Relaxed structures from a DFT study of these cases:
- W on In's site with added H near the interface of amorphous HfO2 on amorphous In3GaZn2O8
- W on In's site near the interface of amorphous HfO2 on amorphous In3GaZn2O8

They can include metastable forms and reference structures, such as a clean host or a free molecule. Learned potentials proposed many of the starting structures, and made any amorphous part.

A periodic cell (Ga10Hf40In29O160WZn20, charge +3), relaxed in r2SCAN:
260
Lattice="11 0 0 0 11 0 0 0 26.6804" pbc="T T T"
O 7.898 0.945 0.014
In 1.722 9.221 0.254
O 4.354 5.703 0.355
O 5.068 10.982 0.519
Ga 0.843 4.053 0.74
O 3.46 8.228 0.76
In 9.644 1.803 0.935
O 10.521 5.374 0.938
Zn 5.062 1.855 1.028
O 0.404 7.764 1.159
Zn 6.919 7.378 1.427
O 6.988 5.279 1.463
O 7.42 9.609 1.493
O 8.861 7.313 1.677
In 9.626 9.367 1.791
In 1.894 0.923 1.933
O 0.585 2.588 1.926
In 4.874 9.471 1.946
O 0.715 10.185 1.928
O 1.947 5.014 2
In 3.657 6.484 2.12
Zn 7.217 0.413 2.175
In 8.877 5.223 2.333
O 3.567 2.142 2.373
Zn 5.864 4.093 2.429
Ga 0.73 6.413 2.413
O 9.24 0.382 2.469
O 6.366 2.244 2.523
O 9.137 3.172 2.796
O 5.394 7.578 2.791
O 3.148 10.395 2.947
Zn 2.994 3.755 3.251
O 2.113 7.264 3.366
O 4.578 4.987 3.532
O 5.808 10.68 3.536
O 10.533 5.819 3.693
In 1.582 9.206 3.699
Zn 4.293 0.874 3.753
Zn 7.716 2.39 3.917
O 10.299 9.064 3.925
In 10.974 3.399 3.969
O 0.674 1.294 4.273
O 7.933 5.587 4.287
In 9.98 0.107 4.479
In 5.823 6.528 4.634
In 9.267 7.345 4.632
O 1.87 3.816 4.823
O 8.039 0.658 4.908
O 7.31 8.033 4.979
In 6.648 9.903 5.279
O 3.55 1.359 5.432
O 7.075 3.078 5.662
O 9.81 3.594 5.728
O 3.948 6.906 5.779
O 1.887 9.248 5.792
Ga 8.134 4.606 5.881
In 2.698 5.238 6.076
In 1.581 1.266 6.163
O 6.364 5.453 6.394
O 4.795 9.685 6.447
O 9.985 7.82 6.549
O 10.706 0.052 6.55
Ga 3.386 8.461 6.568
Ga 4.299 0.433 6.824
In 7.704 1.4 6.849
Zn 5.505 3.571 6.821
Zn 0.3 9.178 6.916
O 7.497 10.329 7.163
O 1.05 5.555 7.287
O 5.639 1.531 7.367
O 3.848 4.241 7.47
In 10.692 4.008 7.631
O 8.82 5.199 7.6
O 2.778 0.384 7.842
O 0.842 2.269 7.919
Zn 6.296 6.327 8
Ga 9.279 6.965 7.956
O 8.89 2.151 8.333
O 2.885 8.123 8.371
In 10.408 0.619 8.575
O 7.674 7.523 8.708
Zn 1.527 6.676 8.751
O 6.27 3.731 8.922
O 0.508 9.673 8.918
In 7.193 9.579 9.025
Zn 5.68 1.828 9.308
O 10.608 7.096 9.332
Zn 2.101 2.091 9.395
In 2.535 10.024 9.412
In 4.29 4.509 9.537
In 8.178 3.75 9.615
O 5.399 6.388 9.682
O 9.089 10.145 9.684
O 10.218 4.335 9.775
O 3.985 2.473 9.854
O 6.619 0.386 10.069
O 2.679 5.798 10.107
Ga 10.354 8.87 10.23
O 4.265 9.526 10.481
O 10.48 1.173 10.563
In 3.856 7.506 10.625
O 2.269 0.591 10.726
Ga 9.893 5.983 10.806
In 8.479 0.701 11.147
O 1.665 3.142 11.108
O 8.086 5.313 11.141
In 6.972 7.02 11.087
O 6.768 9.037 11.088
O 9.146 7.695 11.246
O 1.807 7.929 11.336
Ga 5.542 10.404 11.546
O 8.477 2.769 11.556
In 10.659 3.029 11.613
In 3.596 2.069 11.905
Zn 0.817 0.324 11.962
O 4.037 4.254 11.973
In 2.033 4.983 12.008
O 10.843 9.5 12.018
O 10.906 5.339 12.186
O 5.479 1.126 12.348
O 5.147 6.912 12.398
Zn 8.067 4.179 12.89
O 7.988 10.764 12.916
In 8.943 8.884 12.983
O 2.152 9.937 12.953
W 1.309 8.367 13.054
O 10.833 1.52 13.163
Ga 4.953 5.226 13.21
O 2.152 6.625 13.484
O 5.192 9.939 13.496
O 2.733 1.399 13.625
O 6.381 4.228 13.717
O 10.676 7.68 13.786
O 1.218 4.006 13.903
O 7.611 7.615 13.872
Zn 5.751 8.119 13.928
Hf 6.349 0.51 14.256
O 9.264 4.628 14.325
Zn 3.401 10.648 14.261
Hf 0.05 5.629 14.407
Hf 1.204 2.156 14.707
Zn 9.812 0.808 14.777
O 4.284 5.337 14.944
O 1.921 8.51 14.943
O 5.184 1.984 15.109
O 0.504 0.012 15.37
O 8.086 0.442 15.36
Zn 8.214 6.77 15.496
Hf 3.096 6.944 15.578
O 4.83 8.051 15.615
O 10.42 2.519 15.672
Hf 5.799 3.928 15.736
O 1.471 5.782 15.988
O 5.808 10.782 16.117
O 9.969 6.03 16.192
O 3.101 10.716 16.177
O 2.439 2.417 16.274
O 7.484 2.827 16.292
O 6.958 5.47 16.344
Hf 9.213 3.951 16.417
Hf 1.314 9.791 16.675
Hf 4.295 1.247 16.859
O 7.621 8.001 16.969
Hf 5.774 8.976 17.184
Hf 7.779 0.953 17.314
O 4.686 3.45 17.323
O 2.54 7.779 17.412
O 10.803 8.319 17.375
O 0.058 4.152 17.632
O 9.479 10.712 17.632
Hf 0.597 6.436 17.751
Hf 1.938 3.347 17.957
O 8.58 4.677 18.208
O 5.923 1.306 18.276
O 9.177 2.091 18.271
Hf 7.039 6.055 18.338
Hf 9.015 8.837 18.311
O 5.288 7.411 18.385
O 4.458 9.938 18.5
O 7.2 10.061 18.483
O 1.289 10.715 18.469
O 3.339 1.929 18.68
O 2.141 5.183 18.778
O 0.841 2.152 19.142
Hf 10.448 0.572 19.252
Hf 5.224 3.032 19.435
O 5.957 4.855 19.356
Hf 3.57 8.154 19.381
Hf 9.985 3.688 19.458
O 10.625 5.885 19.537
O 8.312 7.223 19.464
O 1.434 7.713 19.758
O 9.993 9.505 19.974
Hf 5.887 10.716 20.038
Hf 2.486 0.676 20.089
O 6.801 2.437 20.493
O 4.497 1.036 20.721
O 9.782 1.944 20.724
O 8.661 4.527 20.746
Hf 1.486 5.782 20.693
O 3.596 6.601 20.676
O 2.692 9.701 20.729
O 5.071 9.054 20.897
O 0.617 0.187 21.007
O 4.272 3.691 21.138
O 0.44 3.997 21.054
Hf 9.251 6.37 21.156
Hf 0.673 9.077 21.207
O 7.322 10.667 21.382
O 2.28 1.927 21.714
O 0.066 6.978 21.913
Hf 7.461 3.463 22
Hf 0.295 2.14 22.083
O 7.981 7.628 22.099
Hf 4.388 5.486 22.214
O 6.398 5.189 22.404
Hf 4.132 2.141 22.646
O 2.248 5.63 22.564
Hf 3.891 9.115 22.584
Hf 8.169 9.539 22.686
O 1.941 8.556 22.827
O 10.183 9.405 22.799
O 4.184 0.01 23.113
O 8.85 5.387 23.111
O 6.172 2.343 23.264
O 8.869 2.611 23.295
O 4.792 7.358 23.286
O 4.023 4.044 23.623
O 0.586 0.655 23.727
O 0.427 3.236 23.82
Hf 7.245 6.58 23.816
Hf 1.342 6.861 23.85
O 7.255 8.638 24.294
O 8.595 10.916 24.294
Hf 9.717 4.188 24.542
O 3.204 1.817 24.555
Hf 7.495 1.709 24.706
Hf 10.493 10.237 24.695
O 6.123 0.173 24.934
O 10.921 5.893 24.927
O 3.721 9.174 24.875
O 5.747 5.78 25.013
O 2.792 6.286 25.087
Hf 4.119 0.096 25.248
Hf 1.174 1.881 25.257
O 0.567 8.482 25.255
O 8.062 3.493 25.536
O 8.381 6.268 25.543
Hf 3.869 4.293 25.595
Hf 4.476 7.36 25.598
Hf 7.27 9.866 26.084
O 10.847 0.548 26.213
O 10.61 3.112 26.206
O 9.283 9.123 26.246
O 5.326 3.123 26.319
O 2.186 3.477 26.296
Zn 6.777 4.697 26.313
Hf 10.031 7.088 26.366
O 2.385 0.28 26.511
O 6.016 8.277 26.594

A periodic cell (Ga10Hf40In29O160WZn20, charge +2, net moment 1 μB), relaxed in r2SCAN:
260
Lattice="11 0 0 0 11 0 0 0 26.6804" pbc="T T T"
O 4.349 5.698 0.344
In 1.723 9.221 0.258
O 5.074 10.969 0.503
Ga 0.836 4.052 0.737
O 3.464 8.223 0.747
In 9.633 1.802 0.934
O 10.513 5.368 0.923
Zn 5.07 1.842 1.029
O 0.41 7.751 1.144
Zn 6.915 7.372 1.42
O 6.984 5.271 1.457
O 7.42 9.61 1.485
O 8.86 7.308 1.633
In 9.627 9.36 1.791
O 0.576 2.583 1.909
In 4.869 9.468 1.946
O 0.715 10.172 1.921
In 1.881 0.919 1.956
O 1.944 5.008 1.998
In 3.659 6.474 2.117
Zn 7.226 0.392 2.225
In 8.875 5.227 2.329
O 3.566 2.135 2.365
Zn 5.874 4.082 2.441
Ga 0.733 6.413 2.412
O 9.245 0.374 2.462
O 6.369 2.23 2.518
O 9.133 3.171 2.776
O 5.396 7.572 2.776
O 3.147 10.389 2.944
Zn 2.995 3.746 3.256
O 2.119 7.266 3.355
O 4.576 4.982 3.522
O 5.805 10.665 3.537
O 10.531 5.818 3.684
In 1.582 9.204 3.715
Zn 4.298 0.872 3.751
Zn 7.723 2.397 3.916
O 10.299 9.05 3.916
In 10.968 3.389 3.963
O 0.688 1.279 4.247
O 7.927 5.582 4.277
In 9.986 0.096 4.485
In 5.822 6.527 4.632
In 9.272 7.34 4.655
O 1.866 3.794 4.828
O 8.04 0.658 4.895
O 7.31 8.029 4.973
In 6.652 9.899 5.292
O 3.562 1.359 5.428
O 7.069 3.079 5.653
O 9.804 3.592 5.722
O 3.955 6.9 5.777
O 1.896 9.228 5.803
Ga 8.129 4.608 5.88
In 2.692 5.236 6.072
In 1.587 1.301 6.153
O 6.365 5.451 6.393
O 10.724 0.061 6.545
O 4.803 9.681 6.463
O 9.981 7.836 6.565
Ga 3.398 8.451 6.58
Ga 4.304 0.433 6.824
In 7.712 1.406 6.843
Zn 5.499 3.569 6.812
Zn 0.31 9.185 6.926
O 7.519 10.333 7.165
O 1.041 5.564 7.277
O 5.646 1.532 7.365
O 3.838 4.228 7.464
In 10.689 4.011 7.629
O 8.82 5.201 7.601
O 2.783 0.403 7.843
O 0.844 2.278 7.924
Zn 6.289 6.341 7.991
Ga 9.28 6.967 7.967
O 8.89 2.157 8.339
O 2.896 8.12 8.389
In 10.407 0.623 8.57
Zn 1.524 6.676 8.745
O 7.671 7.521 8.727
O 6.265 3.737 8.922
O 0.516 9.68 8.93
In 7.187 9.584 9.026
Zn 5.682 1.834 9.303
O 10.612 7.098 9.341
Zn 2.107 2.094 9.394
In 2.548 10.037 9.405
In 4.285 4.51 9.525
In 8.174 3.758 9.616
O 5.39 6.39 9.677
O 9.087 10.145 9.69
O 10.219 4.34 9.785
O 3.987 2.475 9.863
O 6.607 0.386 10.077
O 2.672 5.792 10.106
Ga 10.356 8.872 10.233
O 4.266 9.526 10.496
O 10.479 1.17 10.566
In 3.846 7.507 10.615
O 2.276 0.594 10.734
Ga 9.896 5.984 10.814
In 8.472 0.706 11.141
O 1.666 3.14 11.121
In 6.968 7.024 11.06
O 6.788 9.048 11.122
O 8.084 5.316 11.153
O 9.15 7.695 11.251
O 1.796 7.907 11.358
Ga 5.544 10.409 11.55
O 8.477 2.772 11.564
In 10.656 3.028 11.605
In 3.594 2.071 11.91
Zn 0.812 0.322 11.952
O 4.031 4.252 11.989
In 2.031 4.988 12.009
O 10.841 9.502 12.03
O 10.907 5.341 12.2
O 5.48 1.129 12.363
O 5.149 6.913 12.4
Zn 8.069 4.187 12.891
O 8.001 10.79 12.933
In 8.924 8.891 12.973
O 2.153 9.934 12.959
W 1.3 8.37 13.063
O 10.839 1.52 13.165
Ga 4.958 5.228 13.211
O 2.141 6.621 13.508
O 5.194 9.943 13.51
O 2.738 1.401 13.638
O 6.383 4.228 13.727
O 10.67 7.68 13.797
O 1.219 4.009 13.919
O 7.611 7.633 13.901
Zn 5.748 8.117 13.923
Hf 6.351 0.512 14.257
O 9.261 4.637 14.337
Zn 3.403 10.649 14.261
Hf 0.055 5.633 14.412
Hf 1.2 2.157 14.705
Zn 9.804 0.806 14.759
O 4.287 5.34 14.949
O 1.915 8.512 14.956
O 5.187 1.988 15.118
O 0.495 0.01 15.376
O 8.086 0.445 15.373
Zn 8.224 6.772 15.502
Hf 3.094 6.942 15.577
O 4.828 8.053 15.619
O 10.413 2.514 15.673
Hf 5.798 3.933 15.739
O 1.478 5.778 16.002
O 5.808 10.786 16.125
O 9.977 6.034 16.203
O 3.1 10.717 16.181
O 2.435 2.412 16.278
O 7.483 2.832 16.302
O 6.957 5.476 16.348
Hf 9.215 3.951 16.415
Hf 1.313 9.794 16.672
Hf 4.293 1.248 16.859
O 7.621 8.001 16.979
Hf 5.774 8.977 17.183
Hf 7.778 0.956 17.318
O 4.678 3.454 17.326
O 2.541 7.777 17.419
O 10.803 8.322 17.382
O 0.06 4.148 17.633
O 9.478 10.714 17.638
Hf 0.599 6.439 17.753
Hf 1.94 3.349 17.957
O 8.583 4.679 18.207
O 5.92 1.309 18.279
O 9.179 2.091 18.274
Hf 7.043 6.057 18.338
Hf 9.015 8.839 18.314
O 5.289 7.414 18.389
O 4.458 9.938 18.501
O 7.2 10.064 18.486
O 1.288 10.716 18.473
O 3.338 1.929 18.683
O 2.142 5.183 18.783
O 0.843 2.154 19.144
Hf 10.449 0.573 19.253
Hf 5.223 3.034 19.435
O 5.956 4.858 19.352
Hf 3.569 8.155 19.378
Hf 9.986 3.689 19.456
O 10.626 5.885 19.537
O 8.315 7.223 19.466
O 1.432 7.713 19.76
O 9.991 9.507 19.979
Hf 5.886 10.718 20.038
Hf 2.485 0.678 20.09
O 6.801 2.443 20.491
O 4.497 1.04 20.721
O 9.783 1.944 20.724
O 8.658 4.527 20.738
Hf 1.486 5.782 20.693
O 3.596 6.604 20.675
O 2.693 9.703 20.727
O 5.073 9.057 20.898
O 0.617 0.187 21.008
O 4.268 3.694 21.134
O 0.437 3.999 21.055
Hf 9.252 6.367 21.157
Hf 0.673 9.078 21.207
O 7.323 10.67 21.379
O 2.278 1.93 21.712
O 0.066 6.978 21.912
Hf 7.464 3.467 22
Hf 0.293 2.14 22.087
O 7.983 7.626 22.094
Hf 4.387 5.489 22.214
O 6.397 5.191 22.398
Hf 4.131 2.143 22.645
O 2.248 5.631 22.562
Hf 3.892 9.116 22.584
Hf 8.173 9.538 22.68
O 1.943 8.556 22.823
O 10.187 9.401 22.796
O 4.176 0.013 23.108
O 8.847 5.381 23.1
O 6.171 2.344 23.254
O 8.874 2.61 23.287
O 4.796 7.357 23.28
O 4.023 4.045 23.619
O 0.585 0.657 23.725
O 0.428 3.237 23.817
Hf 7.244 6.582 23.814
Hf 1.34 6.863 23.851
O 7.257 8.641 24.285
O 8.599 10.918 24.278
Hf 9.716 4.189 24.542
O 3.204 1.821 24.553
Hf 7.497 1.704 24.697
Hf 10.491 10.235 24.696
O 6.121 0.173 24.918
O 10.92 5.892 24.918
O 3.727 9.173 24.864
O 5.747 5.776 25.007
O 2.792 6.287 25.077
Hf 4.116 0.096 25.247
O 0.57 8.483 25.249
Hf 1.171 1.877 25.262
O 8.052 3.495 25.519
O 8.384 6.261 25.524
Hf 3.866 4.286 25.592
Hf 4.476 7.358 25.597
Hf 7.266 9.872 26.084
O 10.844 0.544 26.209
O 10.601 3.105 26.195
O 9.28 9.125 26.232
O 5.318 3.112 26.312
O 2.176 3.483 26.285
Zn 6.767 4.687 26.312
Hf 10.026 7.089 26.362
O 2.384 0.282 26.506
O 6.023 8.27 26.578
O 7.9 0.945 26.671

A periodic cell (Ga10Hf40In29O160WZn20, net moment 1 μB), relaxed in r2SCAN:
260
Lattice="11 0 0 0 11 0 0 0 26.6804" pbc="T T T"
In 1.738 9.234 0.239
O 4.361 5.729 0.329
O 5.112 10.978 0.463
Ga 0.836 4.08 0.731
O 3.486 8.25 0.72
O 10.509 5.392 0.903
Zn 5.165 1.845 1.049
In 9.632 1.815 0.964
O 0.414 7.783 1.128
O 7.019 5.266 1.433
Zn 6.918 7.344 1.387
O 7.399 9.671 1.489
O 8.858 7.337 1.576
In 9.61 9.384 1.795
In 1.932 0.95 1.9
O 0.614 2.592 1.897
O 1.957 5.061 1.942
In 4.918 9.496 1.938
O 0.708 10.228 1.851
In 3.678 6.504 2.114
In 8.907 5.245 2.338
Zn 7.254 0.381 2.397
O 3.625 2.145 2.353
Ga 0.748 6.447 2.403
O 9.254 0.387 2.505
O 6.446 2.234 2.543
Zn 5.955 4.083 2.486
O 9.164 3.175 2.745
O 5.425 7.596 2.744
O 3.17 10.418 2.856
Zn 3.045 3.78 3.197
O 2.128 7.337 3.303
O 4.613 5.007 3.458
In 1.55 9.273 3.612
O 5.794 10.662 3.59
O 10.534 5.89 3.666
Zn 4.271 0.865 3.788
O 10.295 9.053 3.871
Zn 7.805 2.421 3.989
In 0.018 3.318 3.974
O 7.911 5.591 4.225
O 0.686 1.229 4.286
In 9.977 0.052 4.574
In 5.828 6.564 4.621
O 1.895 3.902 4.706
In 9.315 7.347 4.7
O 7.355 8.056 4.942
O 8.043 0.657 4.97
In 6.691 9.906 5.354
O 3.549 1.322 5.475
O 9.771 3.567 5.618
O 3.879 6.915 5.601
O 1.933 9.503 5.642
O 7.059 3.063 5.701
Ga 8.097 4.62 5.834
In 2.662 5.231 6.085
In 1.593 1.002 6.196
O 6.334 5.481 6.328
Ga 3.357 8.491 6.359
O 4.816 9.662 6.42
O 10.049 7.88 6.592
O 10.725 10.907 6.605
Ga 4.34 0.408 6.86
Zn 5.509 3.596 6.908
In 7.698 1.423 6.969
Zn 0.54 9.065 7.052
O 0.991 5.396 7.289
O 7.516 10.349 7.252
O 5.62 1.568 7.433
O 8.841 5.248 7.448
O 3.83 4.309 7.502
In 10.598 3.862 7.615
O 2.846 0.266 7.919
O 0.916 2.16 7.91
Ga 9.225 6.968 7.917
O 2.468 8.139 7.955
O 9.159 2.259 8.145
Zn 6.391 6.09 8.095
In 10.452 0.548 8.613
Zn 1.46 6.581 8.698
O 7.625 7.532 8.745
O 6.332 4.143 8.823
O 0.553 9.676 9.04
In 7.103 9.64 9.113
Zn 2.232 1.967 9.327
O 10.509 6.947 9.307
Zn 5.476 1.405 9.41
In 2.736 9.831 9.477
In 4.268 4.603 9.556
O 7.335 1.28 9.749
In 8.031 3.408 9.74
O 5.226 6.546 9.659
O 4.06 2.553 9.847
O 10.069 4.233 9.79
O 5.138 10.447 9.78
O 9.075 10.016 9.864
O 2.567 5.933 10.191
Ga 10.383 8.669 10.161
O 10.62 1.037 10.637
O 2.502 0.505 10.742
Ga 9.779 5.837 10.842
In 3.743 7.636 10.838
In 6.89 6.96 10.913
O 1.727 3.124 11.042
O 7.955 5.226 11.168
In 8.624 0.698 11.257
O 9.098 7.603 11.285
O 6.752 9.026 11.274
In 10.729 2.981 11.538
O 0.699 8.098 11.457
Ga 5.502 10.398 11.639
O 8.622 2.751 11.793
In 3.63 2.151 11.895
O 4.02 4.32 11.943
Zn 1.079 0.361 12.04
In 1.981 5.017 12.005
O 5.517 1.162 12.295
O 10.798 5.129 12.253
O 5.194 6.894 12.428
Zn 7.997 4.192 12.942
In 8.557 8.839 12.869
O 7.801 10.824 12.906
O 2.008 9.816 12.969
O 10.907 1.495 13.194
Ga 4.923 5.236 13.226
O 2.224 6.865 13.346
W 0.897 8.34 13.258
O 10.424 9.664 13.324
O 5.088 9.989 13.499
O 2.709 1.378 13.569
O 6.264 4.122 13.737
O 1.495 4.008 13.819
Zn 5.599 8.119 13.938
O 10.591 7.226 13.989
O 7.451 7.731 14.105
Zn 3.266 10.596 14.225
Hf 6.34 0.578 14.259
Zn 9.878 0.294 14.442
O 8.911 4.874 14.478
Hf 10.958 5.232 14.516
Hf 1.206 2.176 14.703
O 4.263 5.411 14.968
O 5.111 1.987 15.138
O 1.653 8.549 15.116
O 8.175 0.535 15.292
O 10.64 3.288 15.417
Zn 8.283 6.694 15.457
Hf 2.978 6.998 15.532
O 0.469 0.298 15.606
O 4.699 8.124 15.638
Hf 5.728 3.95 15.753
O 1.466 5.728 15.993
O 5.881 10.794 16.11
O 3.076 10.699 16.174
O 2.434 2.388 16.299
O 7.404 2.806 16.301
O 6.954 5.412 16.427
O 9.948 5.969 16.39
Hf 9.068 4.001 16.54
Hf 1.245 9.857 16.716
Hf 4.265 1.221 16.875
O 7.595 7.952 17.021
Hf 5.77 8.966 17.162
Hf 7.792 0.93 17.251
O 4.623 3.466 17.352
O 2.522 7.738 17.447
O 10.783 8.33 17.426
O 9.48 10.695 17.646
Hf 0.567 6.416 17.74
O 0.061 4.14 17.754
Hf 1.948 3.357 17.969
O 9.246 2.126 18.119
O 5.927 1.315 18.267
O 8.521 4.667 18.341
Hf 8.994 8.816 18.332
Hf 6.998 6.09 18.373
O 5.276 7.436 18.399
O 4.456 9.958 18.468
O 7.199 10.068 18.467
O 1.297 10.688 18.549
O 3.338 1.918 18.696
O 2.15 5.183 18.812
Hf 10.454 0.567 19.25
O 0.873 2.126 19.169
Hf 5.213 3.042 19.431
O 5.899 4.889 19.381
Hf 3.539 8.176 19.361
Hf 9.993 3.69 19.491
O 8.297 7.227 19.501
O 10.624 5.91 19.572
O 1.429 7.738 19.8
O 9.974 9.518 19.996
Hf 5.888 10.739 20.012
Hf 2.478 0.704 20.122
O 6.82 2.486 20.466
O 4.51 1.07 20.722
O 9.762 1.931 20.678
Hf 1.486 5.799 20.694
O 3.599 6.639 20.675
O 2.699 9.727 20.74
O 8.702 4.534 20.811
O 5.079 9.089 20.883
O 0.6 0.202 21.033
O 4.262 3.707 21.138
O 0.439 3.992 21.068
Hf 9.258 6.388 21.185
Hf 0.671 9.095 21.222
O 7.328 10.7 21.351
O 2.264 1.945 21.74
O 0.068 6.994 21.941
Hf 7.443 3.495 21.999
Hf 0.264 2.142 22.093
O 7.979 7.659 22.095
Hf 4.391 5.515 22.206
O 6.4 5.227 22.389
Hf 4.13 2.171 22.648
O 2.252 5.651 22.559
Hf 3.901 9.136 22.573
Hf 8.177 9.572 22.664
O 1.952 8.577 22.828
O 10.19 9.413 22.802
O 4.177 0.036 23.094
O 8.849 5.437 23.128
O 6.172 2.364 23.241
O 8.902 2.637 23.245
O 4.81 7.379 23.266
O 4.035 4.074 23.62
O 0.582 0.68 23.722
O 0.438 3.256 23.81
Hf 7.24 6.629 23.822
Hf 1.339 6.885 23.852
O 8.617 10.961 24.235
O 7.254 8.695 24.271
O 3.212 1.848 24.544
Hf 9.732 4.215 24.531
Hf 7.522 1.724 24.676
Hf 10.486 10.26 24.703
O 3.746 9.199 24.849
O 6.135 0.21 24.886
O 10.922 5.912 24.921
O 5.749 5.795 24.998
O 2.798 6.315 25.067
Hf 4.13 0.124 25.231
O 0.567 8.508 25.237
Hf 1.172 1.901 25.259
O 8.046 3.539 25.46
O 8.37 6.325 25.524
Hf 3.878 4.307 25.597
Hf 4.483 7.383 25.597
Hf 7.254 9.927 26.096
O 10.849 0.576 26.201
O 10.596 3.125 26.192
O 9.271 9.175 26.224
O 5.323 3.123 26.311
O 2.177 3.506 26.272
Zn 6.765 4.696 26.302
Hf 10.016 7.122 26.365
O 2.396 0.303 26.47
O 7.932 0.984 26.619
O 6.047 8.284 26.561
